Relaxed structures from a DFT study of these cases:
- Cl on S's site with added H near the interface of amorphous HfO2 on monolayer MoS2
- Cl on S's site near the interface of amorphous HfO2 on monolayer MoS2

They can include metastable forms and reference structures, such as a clean host or a free molecule. Learned potentials proposed many of the starting structures, and made any amorphous part.

A periodic cell (ClH9Hf46Mo16O96S31, charge -1, net moment 1 μB), relaxed in r2SCAN+rVV10:
199
Lattice="12.6898 0 0 0 10.9897 0 0 0 19.6023" pbc="T T T"
S 3.65 1.506 1.419
S 6.867 1.475 1.369
S 5.298 4.224 1.437
S 8.473 9.771 1.438
S 0.511 1.506 1.507
S 10.084 1.514 1.475
S 8.462 4.221 1.472
S 11.636 4.243 1.505
S 2.088 4.251 1.51
S 0.521 6.999 1.489
S 3.67 7.006 1.492
S 6.875 6.988 1.461
S 10.042 6.976 1.47
S 5.275 9.741 1.455
S 2.109 9.757 1.477
S 11.642 9.759 1.474
Mo 5.268 0.628 2.918
Mo 8.455 0.646 2.938
Mo 2.107 0.596 3.039
Mo 6.872 3.249 2.953
Mo 3.712 3.322 3.012
Mo 5.29 6.066 3.001
Mo 8.443 6.061 3.024
Mo 11.626 6.082 3.047
Mo 0.531 8.83 3.035
Mo 3.702 8.843 3.028
Mo 6.866 8.844 2.996
Mo 10.044 8.829 3
Mo 11.623 0.582 3.062
Mo 0.521 3.329 3.077
Mo 10.038 3.325 3.06
Mo 2.111 6.082 3.053
S 5.33 4.19 4.535
S 5.318 9.828 4.542
S 8.423 9.81 4.502
S 0.516 1.486 4.613
S 3.758 1.504 4.555
S 9.95 1.494 4.626
S 2.152 4.244 4.608
S 8.396 4.179 4.574
S 11.617 4.264 4.619
S 0.532 7.001 4.603
S 3.733 6.999 4.576
S 6.858 7.007 4.562
S 10.008 7.002 4.574
S 11.62 9.713 4.571
S 2.123 9.751 4.597
Cl 6.535 1.611 6.258
H 10.687 7.334 6.826
H 7.783 10.91 6.893
O 1.867 1.941 7.216
H 3.812 2.751 7.219
H 8.441 3.233 7.226
H 4.846 6.62 7.272
O 11.302 10.631 7.325
O 11.47 2.568 7.388
O 11.483 7.416 7.373
O 8.599 10.686 7.367
O 2.834 6.737 7.5
Hf 10.131 1.168 7.575
O 4.365 3.491 7.552
O 0.974 4.775 7.667
O 5.354 6.055 7.877
O 3.568 9.686 7.851
O 1.17 9.664 8.037
O 8.526 2.761 8.073
Hf 2.952 4.885 8.221
Hf 2.353 0.383 8.332
Hf 0.475 2.825 8.329
O 4.371 0.979 8.392
O 10.331 4.948 8.432
Hf 11.913 9.19 8.443
O 6.793 8.908 8.452
Hf 5.923 2.405 8.584
Hf 12.091 5.766 8.602
Hf 2.501 8.167 8.75
Hf 5.209 10.122 8.907
O 0.563 7.436 9.149
O 6.778 0.593 9.236
O 0.419 1.104 9.32
Hf 6.402 7.011 9.296
O 6.677 4.242 9.448
O 8.287 6.326 9.404
O 9.958 8.745 9.398
Hf 8.387 10.001 9.366
O 9.829 0.61 9.474
O 2.369 3.278 9.507
Hf 8.858 4.312 9.609
O 4.542 8.082 9.667
O 0.004 4.198 10.011
O 2.876 5.703 10.056
O 2.442 0.043 10.335
O 11.418 6.481 10.447
O 12.39 9.644 10.391
O 5.22 2.441 10.509
O 10.421 3.147 10.591
O 7.666 8.473 10.816
O 5.086 10.523 10.844
Hf 9.435 7.28 10.926
O 2.313 8.22 10.911
O 7.846 2.61 10.995
O 5.782 6.168 11.069
Hf 0.435 0.45 11.21
Hf 0.115 7.85 11.236
Hf 9.593 1.511 11.307
Hf 2.025 4.022 11.331
O 8.146 10.869 11.29
Hf 6.381 1.026 11.44
O 9.486 5.281 11.397
Hf 3.872 6.836 11.42
Hf 6.046 4.088 11.489
Hf 11.429 4.646 11.653
Hf 3.302 10.083 11.876
O 0.732 5.549 11.967
O 1.046 2.285 12.056
O 4.055 4.432 12.128
O 10.853 8.203 12.114
O 11.322 0.727 12.218
O 4.565 8.527 12.485
O 1.341 10.23 12.535
Hf 7.498 9.266 12.741
O 6.062 2.426 13.014
O 7.391 4.646 12.995
O 8.51 7.359 12.967
O 3.784 0.52 13.094
O 0.702 7.892 13.102
O 6.432 10.881 13.214
O 9.052 1.656 13.283
O 2.987 6.588 13.265
O 11.572 3.562 13.363
O 9.197 9.796 13.509
O 2.008 4.035 13.619
O 11.43 6.132 13.67
Hf 1.015 6.071 14.033
Hf 10.424 0.331 14.143
Hf 0.582 2.581 14.133
Hf 10.286 7.925 14.06
O 5.255 5.968 14.181
Hf 7.773 2.995 14.257
Hf 3.853 4.498 14.427
Hf 7.302 6.253 14.369
Hf 4.329 7.805 14.379
O 6.476 8.302 14.41
Hf 0.846 9.447 14.424
Hf 5.142 0.857 14.46
O 11.491 9.564 14.555
O 0.958 0.532 14.676
O 2.799 9.077 14.86
O 4.029 2.513 15.08
O 9.245 6.166 15.126
Hf 10.805 4.765 15.189
O 11.692 1.748 15.333
O 0.174 4.539 15.322
O 9.429 3.256 15.435
O 0.613 7.516 15.432
O 6.779 1.778 15.528
O 7.062 4.508 15.481
O 2.619 5.724 15.533
O 4.966 10.219 15.625
O 9.431 0.517 15.807
O 9.174 8.698 15.876
O 1.517 2.593 16.09
O 11.232 6.522 16.447
O 4.497 7.758 16.398
O 7.107 6.9 16.46
O 4.54 4.494 16.566
Hf 6.357 8.865 16.62
Hf 0.535 0.714 16.72
O 0.882 9.668 16.669
Hf 3.146 9.496 16.868
Hf 10.475 2.071 17.03
Hf 3.486 2.47 17.058
Hf 9.412 7.101 17.113
O 7.331 10.521 17.14
O 11.079 4.064 17.157
O 2.601 0.521 17.264
Hf 0.479 3.979 17.294
Hf 6.455 5.052 17.31
Hf 0.065 7.714 17.291
O 11.324 0.113 17.396
Hf 9.507 10.175 17.364
Hf 6.998 1.54 17.509
Hf 3.055 5.974 17.475
O 5.043 1.55 17.849
O 2.306 7.901 17.81
O 0.869 5.907 17.881
O 10.834 8.463 17.938
O 12.491 2.204 17.998
O 2.505 3.98 18.045
O 7.09 3.421 18.113
O 4.905 9.444 18.122
O 9.002 1.253 18.177
O 8.415 5.637 18.202
O 8.16 8.491 18.226
O 4.935 6.036 18.5
H 5.093 10.293 18.548
H 8.777 4.891 18.695
H 5.101 6.708 19.173
H 8.026 8.38 19.175

A periodic cell (ClH9Hf46Mo16O96S31, charge -1, net moment 1 μB), relaxed in r2SCAN+rVV10:
199
Lattice="12.6898 0 0 0 10.9897 0 0 0 19.6023" pbc="T T T"
S 3.534 1.494 1.42
S 6.755 1.47 1.372
S 5.183 4.214 1.44
S 8.354 9.765 1.448
S 0.392 1.492 1.515
S 9.97 1.508 1.487
S 1.968 4.235 1.507
S 8.345 4.213 1.481
S 11.517 4.233 1.511
S 0.403 6.988 1.49
S 3.556 6.987 1.482
S 6.76 6.977 1.457
S 9.929 6.969 1.476
S 1.987 9.745 1.477
S 5.149 9.732 1.452
S 11.521 9.752 1.483
Mo 5.153 0.616 2.916
Mo 8.334 0.644 2.944
Mo 1.991 0.583 3.042
Mo 6.755 3.241 2.961
Mo 3.595 3.311 3.012
Mo 1.997 6.069 3.048
Mo 5.173 6.058 3.003
Mo 8.327 6.057 3.026
Mo 0.412 8.819 3.038
Mo 3.581 8.826 3.023
Mo 6.739 8.831 2.989
Mo 9.928 8.818 3.009
Mo 11.507 0.571 3.073
Mo 0.405 3.317 3.081
Mo 9.921 3.319 3.069
Mo 11.51 6.073 3.053
S 5.208 4.183 4.539
S 5.196 9.815 4.539
S 8.291 9.8 4.495
S 0.405 1.475 4.621
S 3.646 1.492 4.557
S 9.83 1.486 4.632
S 2.037 4.232 4.606
S 8.277 4.178 4.582
S 11.503 4.255 4.625
S 0.422 6.988 4.603
S 3.612 6.986 4.58
S 6.74 7.002 4.555
S 9.891 6.992 4.583
S 2.008 9.735 4.596
S 11.504 9.701 4.579
Cl 6.451 1.646 6.289
H 8.033 10.248 6.693
H 10.61 7.354 6.884
H 8.434 3.356 7.234
H 4.386 1.192 7.27
O 1.736 1.939 7.254
O 11.283 10.678 7.328
O 11.348 2.559 7.366
H 5.575 5.43 7.358
O 11.435 7.457 7.381
O 8.576 10.621 7.394
Hf 10.027 1.155 7.521
O 6.006 6.281 7.543
O 0.892 4.715 7.631
O 2.942 6.572 7.632
O 4.646 3.858 7.843
O 3.554 9.768 7.864
O 1.148 9.664 7.972
O 8.411 2.861 8.073
O 4.338 1.094 8.24
Hf 2.902 4.684 8.288
Hf 2.195 0.39 8.363
Hf 0.323 2.83 8.352
O 10.339 4.971 8.378
Hf 11.882 9.221 8.433
O 6.839 8.922 8.487
Hf 6.057 2.661 8.589
Hf 12.106 5.787 8.59
Hf 2.537 8.147 8.654
Hf 5.254 10.107 8.861
O 0.596 7.451 9.103
O 6.734 0.6 9.239
O 0.31 1.071 9.321
Hf 6.503 6.968 9.267
O 9.746 0.677 9.438
O 8.427 6.415 9.442
O 9.996 8.811 9.448
Hf 8.381 10.019 9.408
O 6.793 4.42 9.539
O 2.265 3.173 9.591
Hf 8.939 4.388 9.636
O 4.592 8.043 9.578
O 12.594 4.226 9.948
O 2.969 5.543 10.159
O 2.421 0.14 10.351
O 12.423 9.662 10.371
O 5.266 2.511 10.459
O 11.475 6.521 10.465
O 10.426 3.167 10.616
O 2.353 8.258 10.789
O 5.02 10.542 10.765
O 7.716 8.504 10.863
O 7.838 2.62 10.97
Hf 9.503 7.328 10.975
O 5.78 6.175 11.094
Hf 0.423 0.486 11.227
Hf 0.167 7.897 11.206
Hf 9.579 1.536 11.307
Hf 3.906 6.926 11.326
O 8.144 10.906 11.314
Hf 6.359 1.029 11.384
Hf 2.19 3.978 11.438
O 9.556 5.321 11.431
Hf 6.111 4.109 11.545
Hf 11.491 4.656 11.669
Hf 3.296 10.145 11.883
O 0.793 5.442 11.983
O 1.058 2.276 12.103
O 11.312 0.727 12.204
O 10.934 8.242 12.154
O 4.15 4.231 12.264
O 4.53 8.574 12.486
O 1.332 10.212 12.512
Hf 7.538 9.281 12.767
O 6.14 2.403 13.014
O 7.468 4.647 13.021
O 8.57 7.375 13.001
O 3.8 0.598 13.057
O 0.802 7.866 13.065
O 3.047 6.529 13.159
O 6.39 10.851 13.158
O 9.086 1.677 13.291
O 11.601 3.561 13.392
O 9.234 9.815 13.525
O 2.059 4.012 13.685
O 11.488 6.136 13.675
Hf 1.073 6.057 14.018
Hf 10.456 0.343 14.145
Hf 10.342 7.924 14.085
Hf 0.612 2.577 14.159
O 5.31 5.942 14.185
Hf 7.816 2.992 14.284
Hf 4.325 7.742 14.346
Hf 5.181 0.868 14.443
Hf 3.921 4.462 14.446
Hf 7.346 6.261 14.387
O 6.481 8.297 14.394
Hf 0.878 9.432 14.413
O 11.532 9.577 14.565
O 0.994 0.521 14.677
O 2.839 9.078 14.836
O 4.068 2.49 15.119
O 9.287 6.15 15.14
Hf 10.853 4.762 15.191
O 0.226 4.549 15.345
O 11.728 1.74 15.352
O 0.636 7.516 15.406
O 6.804 1.769 15.538
O 9.47 3.252 15.459
O 7.094 4.509 15.499
O 2.718 5.814 15.487
O 4.994 10.27 15.641
O 9.463 0.519 15.811
O 9.213 8.69 15.875
O 1.545 2.578 16.117
O 11.271 6.53 16.437
O 4.536 7.779 16.364
O 7.142 6.907 16.462
O 4.573 4.491 16.582
Hf 6.378 8.87 16.595
Hf 0.56 0.703 16.726
O 0.919 9.66 16.656
Hf 3.188 9.501 16.847
Hf 10.505 2.071 17.044
Hf 3.516 2.449 17.088
Hf 9.451 7.097 17.122
O 7.363 10.516 17.137
O 11.115 4.067 17.167
O 2.627 0.511 17.282
Hf 0.511 3.971 17.312
Hf 6.486 5.055 17.322
Hf 0.104 7.716 17.277
O 11.352 0.107 17.407
Hf 9.536 10.172 17.362
Hf 7.019 1.531 17.524
Hf 3.091 5.981 17.462
O 2.349 7.905 17.792
O 5.071 1.547 17.895
O 0.912 5.912 17.864
O 10.878 8.457 17.937
O 12.515 2.196 18.012
O 2.54 3.988 18.043
O 7.113 3.418 18.117
O 4.944 9.424 18.114
O 9.026 1.248 18.183
O 8.446 5.636 18.21
O 8.211 8.492 18.229
O 4.96 6.07 18.493
H 5.131 10.265 18.556
H 8.807 4.885 18.697
H 5.133 6.77 19.135
H 8.077 8.403 19.18

A periodic cell (ClH9Hf46Mo16O96S31, charge -1, net moment 1 μB), relaxed in r2SCAN+rVV10:
199
Lattice="12.6898 0 0 0 10.9897 0 0 0 19.6023" pbc="T T T"
S 6.871 1.637 1.374
S 3.667 1.669 1.425
S 8.478 9.924 1.414
S 11.652 9.914 1.448
S 0.528 1.667 1.495
S 10.088 1.679 1.459
S 2.102 4.414 1.507
S 5.308 4.379 1.451
S 8.461 4.367 1.481
S 11.636 4.395 1.499
S 6.874 7.139 1.452
S 10.047 7.121 1.456
S 0.531 7.151 1.476
S 3.686 7.169 1.489
S 2.125 9.917 1.47
S 5.278 9.922 1.459
Mo 5.28 0.803 2.932
Mo 8.464 0.795 2.921
Mo 11.63 0.738 3.037
Mo 2.118 0.756 3.034
Mo 6.87 3.404 2.969
Mo 3.717 3.482 3.018
Mo 2.123 6.245 3.048
Mo 5.295 6.23 3.006
Mo 8.447 6.217 3.015
Mo 11.633 6.236 3.037
Mo 0.539 8.988 3.015
Mo 3.712 9.005 3.028
Mo 6.872 9.001 2.979
Mo 10.053 8.983 2.976
Mo 0.528 3.488 3.067
Mo 10.041 3.477 3.06
S 5.329 4.357 4.544
S 11.63 9.87 4.54
S 5.335 9.992 4.543
S 8.432 9.962 4.48
S 0.517 1.643 4.595
S 9.954 1.629 4.614
S 3.762 1.669 4.568
S 8.403 4.341 4.575
S 2.151 4.405 4.607
S 11.622 4.417 4.614
S 0.537 7.163 4.59
S 3.736 7.163 4.584
S 6.87 7.172 4.552
S 10.015 7.162 4.557
S 2.125 9.911 4.589
Cl 6.519 1.993 6.424
H 8.106 10.264 6.711
H 10.691 7.308 6.776
O 1.733 1.859 7.225
O 11.453 2.468 7.32
H 5.508 5.461 7.279
O 11.289 10.49 7.307
H 8.187 2.842 7.423
O 11.458 7.355 7.367
O 2.825 6.663 7.5
O 8.546 10.679 7.462
Hf 10.166 1.065 7.595
O 4.372 3.964 7.645
O 0.77 4.673 7.59
O 5.926 6.285 7.567
O 3.542 9.634 7.82
O 1.151 9.57 8.018
O 8.697 2.576 8.211
Hf 2.718 4.831 8.195
Hf 2.263 0.315 8.302
O 4.262 0.941 8.368
Hf 0.38 2.74 8.358
O 10.278 4.864 8.438
O 6.834 8.95 8.475
Hf 11.917 9.098 8.469
Hf 5.398 2.608 8.562
Hf 12.006 5.705 8.593
H 7.467 1.139 8.676
Hf 2.502 8.097 8.732
Hf 5.185 10.085 8.818
O 6.752 0.714 9.196
O 0.546 7.349 9.153
O 0.319 0.998 9.328
Hf 6.449 7.022 9.251
O 9.972 8.619 9.43
Hf 8.457 9.874 9.436
O 9.856 0.484 9.511
O 2.313 3.183 9.515
O 6.678 4.129 9.459
O 8.292 6.242 9.487
Hf 8.823 4.21 9.628
O 4.546 8.036 9.605
O 12.671 4.143 10.016
O 2.816 5.641 10.063
O 2.41 0.005 10.307
O 12.4 9.558 10.421
O 11.387 6.395 10.475
O 5.11 2.441 10.585
O 10.414 3.045 10.594
O 5.114 10.509 10.741
O 7.695 8.414 10.844
O 2.32 8.173 10.889
O 5.757 6.112 11.002
Hf 9.427 7.158 10.994
O 7.82 2.557 11.086
Hf 0.421 0.384 11.229
Hf 0.109 7.753 11.243
Hf 9.574 1.434 11.337
Hf 2.023 3.972 11.337
O 8.09 10.834 11.272
O 9.482 5.16 11.447
Hf 3.861 6.777 11.395
Hf 6.336 1.041 11.465
Hf 6.042 4.078 11.499
Hf 11.425 4.553 11.656
Hf 3.321 10.05 11.82
O 0.719 5.493 11.979
O 1.019 2.235 12.063
O 4.044 4.432 12.138
O 10.857 8.136 12.138
O 11.31 0.657 12.236
O 4.575 8.491 12.446
O 1.393 10.199 12.544
Hf 7.496 9.235 12.753
O 3.856 0.494 13.015
O 7.375 4.625 13.012
O 8.509 7.31 12.994
O 6.038 2.411 13.052
O 0.71 7.856 13.1
O 6.44 10.861 13.214
O 9.058 1.604 13.313
O 2.985 6.564 13.26
O 11.563 3.509 13.387
O 9.2 9.757 13.507
O 2.009 3.985 13.619
O 11.438 6.092 13.696
Hf 1.013 6.031 14.04
Hf 0.579 2.539 14.144
Hf 10.297 7.88 14.081
Hf 10.428 0.285 14.175
O 5.251 5.939 14.188
Hf 7.773 2.964 14.263
Hf 3.853 4.46 14.429
Hf 7.296 6.22 14.392
Hf 4.328 7.78 14.354
O 6.472 8.277 14.408
Hf 0.859 9.408 14.422
Hf 5.138 0.831 14.467
O 11.499 9.518 14.571
O 0.955 0.494 14.68
O 2.811 9.059 14.862
O 4.01 2.467 15.085
O 9.243 6.124 15.145
Hf 10.803 4.726 15.202
O 0.174 4.497 15.332
O 11.688 1.702 15.35
O 9.425 3.217 15.45
O 0.631 7.481 15.435
O 6.779 1.738 15.529
O 7.058 4.471 15.495
O 2.612 5.672 15.53
O 4.969 10.205 15.646
O 9.424 0.474 15.83
O 9.163 8.666 15.893
O 1.509 2.55 16.103
O 11.236 6.5 16.442
O 4.494 7.728 16.371
O 7.097 6.867 16.469
O 4.536 4.452 16.573
Hf 6.357 8.831 16.622
Hf 0.53 0.674 16.73
O 0.888 9.63 16.672
Hf 3.154 9.459 16.874
Hf 10.471 2.035 17.047
Hf 3.48 2.431 17.07
Hf 9.415 7.07 17.125
O 11.075 4.033 17.169
O 7.325 10.483 17.167
O 2.6 0.482 17.276
Hf 0.475 3.94 17.305
Hf 6.446 5.018 17.321
Hf 0.069 7.682 17.294
O 11.322 0.074 17.412
Hf 9.501 10.14 17.395
Hf 6.994 1.506 17.515
Hf 3.046 5.933 17.471
O 2.31 7.861 17.809
O 5.043 1.529 17.856
O 0.865 5.872 17.883
O 10.84 8.429 17.947
O 12.482 2.167 18.007
O 7.091 3.39 18.117
O 2.498 3.942 18.054
O 4.915 9.34 18.139
O 8.998 1.218 18.194
O 8.407 5.612 18.207
O 8.168 8.455 18.247
O 4.918 6.026 18.497
H 8.768 4.867 18.703
H 5.118 10.126 18.666
H 5.073 6.743 19.125
H 8.009 8.287 19.184

A periodic cell (ClH9Hf46Mo16O96S31, charge +2), relaxed in HSE06+D3(BJ):
199
Lattice="12.6898 0 0 0 10.9897 0 0 0 19.6023" pbc="T T T"
S 1.302 1.457 1.499
S 7.625 1.466 1.508
S 10.812 1.48 1.512
S 2.903 4.237 1.522
S 6.034 4.229 1.512
S 9.228 4.202 1.511
S 12.407 4.211 1.49
S 10.814 6.949 1.47
S 1.305 6.97 1.485
S 4.458 7.002 1.529
S 7.631 6.971 1.493
S 2.889 9.743 1.492
S 6.061 9.75 1.529
S 9.226 9.744 1.505
S 12.409 9.72 1.459
S 4.471 1.488 1.556
Mo 2.868 0.55 3.05
Mo 12.387 0.537 3.031
Mo 9.224 0.569 3.045
Mo 1.304 3.31 3.035
Mo 7.629 3.306 3.04
Mo 6.054 6.07 3.045
Mo 9.223 6.052 3.02
Mo 12.406 6.051 3.018
Mo 1.298 8.802 3.015
Mo 7.639 8.798 3.035
Mo 10.831 8.79 2.996
Mo 6.073 0.558 3.072
Mo 4.47 3.339 3.067
Mo 10.823 3.308 3.05
Mo 2.881 6.072 3.051
Mo 4.469 8.829 3.054
S 1.256 1.462 4.531
S 10.809 6.966 4.537
S 9.249 9.687 4.531
S 12.4 9.685 4.54
S 7.654 1.486 4.593
S 10.805 1.466 4.582
S 9.224 4.231 4.574
S 12.411 4.237 4.573
S 2.875 4.251 4.589
S 6.066 4.253 4.584
S 1.286 6.981 4.568
S 4.472 6.993 4.59
S 7.652 6.974 4.572
S 2.86 9.708 4.579
S 6.073 9.707 4.598
Cl 4.467 1.483 4.67
H 2.024 1.849 6.367
H 9.073 10.111 6.698
H 11.247 7.44 6.982
O 2.471 2.062 7.197
H 9.078 3.418 7.167
O 11.895 10.661 7.243
O 12.132 7.523 7.346
O 12.127 2.535 7.371
O 9.159 10.8 7.36
H 6.307 5.426 7.456
Hf 10.735 1.199 7.578
O 6.733 6.291 7.556
O 3.609 6.618 7.647
O 1.575 4.736 7.662
O 5.304 3.865 7.801
O 9.009 2.804 7.91
O 4.282 9.814 7.878
O 1.901 9.81 7.985
O 5.134 1.087 8.283
Hf 3.59 4.74 8.307
Hf 3.099 0.486 8.434
O 11.027 4.993 8.357
Hf 12.636 9.299 8.412
Hf 0.967 2.92 8.54
O 7.559 8.987 8.497
Hf 0.084 5.862 8.578
Hf 6.579 2.591 8.693
Hf 3.236 8.221 8.653
Hf 5.977 10.211 8.884
O 1.268 7.551 9.054
O 7.482 0.674 9.256
O 1.097 1.102 9.325
Hf 7.207 7.05 9.267
O 9.104 6.412 9.445
O 10.705 8.839 9.4
Hf 9.106 10.056 9.421
O 10.489 0.705 9.461
O 2.939 3.148 9.555
O 7.495 4.344 9.567
Hf 9.623 4.393 9.633
O 5.29 8.071 9.575
O 0.543 4.293 9.944
O 3.709 5.486 10.192
O 3.182 0.136 10.374
O 0.423 9.719 10.361
O 5.948 2.525 10.548
O 12.209 6.556 10.466
O 11.127 3.184 10.613
O 3.051 8.248 10.761
O 5.79 10.557 10.811
O 8.458 8.533 10.859
O 8.563 2.63 11.049
Hf 10.219 7.343 10.952
O 6.491 6.192 11.069
Hf 1.163 0.487 11.241
Hf 0.868 7.964 11.195
Hf 4.618 6.95 11.304
O 8.882 10.922 11.322
Hf 10.314 1.558 11.355
O 10.263 5.34 11.391
Hf 7.112 1.053 11.457
Hf 2.977 3.939 11.498
Hf 6.863 4.143 11.582
Hf 12.195 4.685 11.715
Hf 4.063 10.163 11.926
O 1.533 5.342 12.003
O 1.814 2.265 12.107
O 11.641 8.261 12.138
O 12.056 0.744 12.223
O 4.908 4.215 12.311
O 5.237 8.56 12.499
O 2.071 10.188 12.494
Hf 8.277 9.281 12.781
O 9.29 7.384 13.001
O 1.511 7.84 13.042
O 4.554 0.612 13.084
O 6.877 2.414 13.066
O 8.211 4.661 13.057
O 3.773 6.516 13.139
O 7.144 10.857 13.193
O 9.828 1.674 13.326
O 12.321 3.54 13.393
O 9.966 9.813 13.546
O 12.193 6.107 13.629
O 2.825 3.974 13.701
Hf 1.823 6.038 13.998
Hf 11.07 7.929 14.068
Hf 11.199 0.333 14.164
Hf 1.344 2.563 14.166
O 6.048 5.928 14.204
Hf 8.564 3.006 14.309
Hf 5.04 7.705 14.349
Hf 8.081 6.273 14.418
O 7.201 8.299 14.404
Hf 1.617 9.411 14.403
Hf 5.932 0.876 14.474
Hf 4.677 4.435 14.47
O 12.273 9.565 14.553
O 1.715 0.503 14.677
O 3.586 9.081 14.83
O 10.027 6.164 15.145
O 4.823 2.478 15.173
Hf 11.595 4.76 15.189
O 0.966 4.53 15.324
O 12.471 1.731 15.372
O 1.385 7.5 15.382
O 10.215 3.258 15.48
O 7.842 4.521 15.536
O 3.474 5.81 15.473
O 7.553 1.774 15.559
O 5.732 10.293 15.691
O 10.213 0.517 15.839
O 9.98 8.694 15.899
O 2.285 2.555 16.122
O 12.021 6.512 16.424
O 5.262 7.789 16.371
O 7.869 6.93 16.496
O 5.311 4.495 16.623
Hf 7.092 8.892 16.586
O 1.669 9.642 16.645
Hf 1.3 0.687 16.728
Hf 3.914 9.481 16.85
Hf 11.254 2.064 17.055
Hf 4.255 2.413 17.124
Hf 10.213 7.094 17.121
O 11.867 4.055 17.172
O 8.105 10.502 17.197
O 3.357 0.497 17.323
Hf 1.25 3.951 17.298
Hf 7.221 5.061 17.344
Hf 0.856 7.692 17.253
O 12.097 0.102 17.442
Hf 10.29 10.162 17.371
Hf 7.774 1.537 17.525
Hf 3.826 5.956 17.451
O 3.088 7.885 17.814
O 1.662 5.887 17.863
O 5.828 1.537 17.954
O 0.577 2.186 18.031
O 11.662 8.424 17.953
O 3.275 3.962 18.062
O 9.766 1.265 18.216
O 7.826 3.424 18.171
O 9.201 5.639 18.237
O 5.669 9.424 18.156
O 9.03 8.491 18.286
O 5.684 6.1 18.54
H 5.856 10.313 18.483
H 9.579 4.828 18.582
H 5.843 6.967 18.922
H 8.911 8.299 19.215
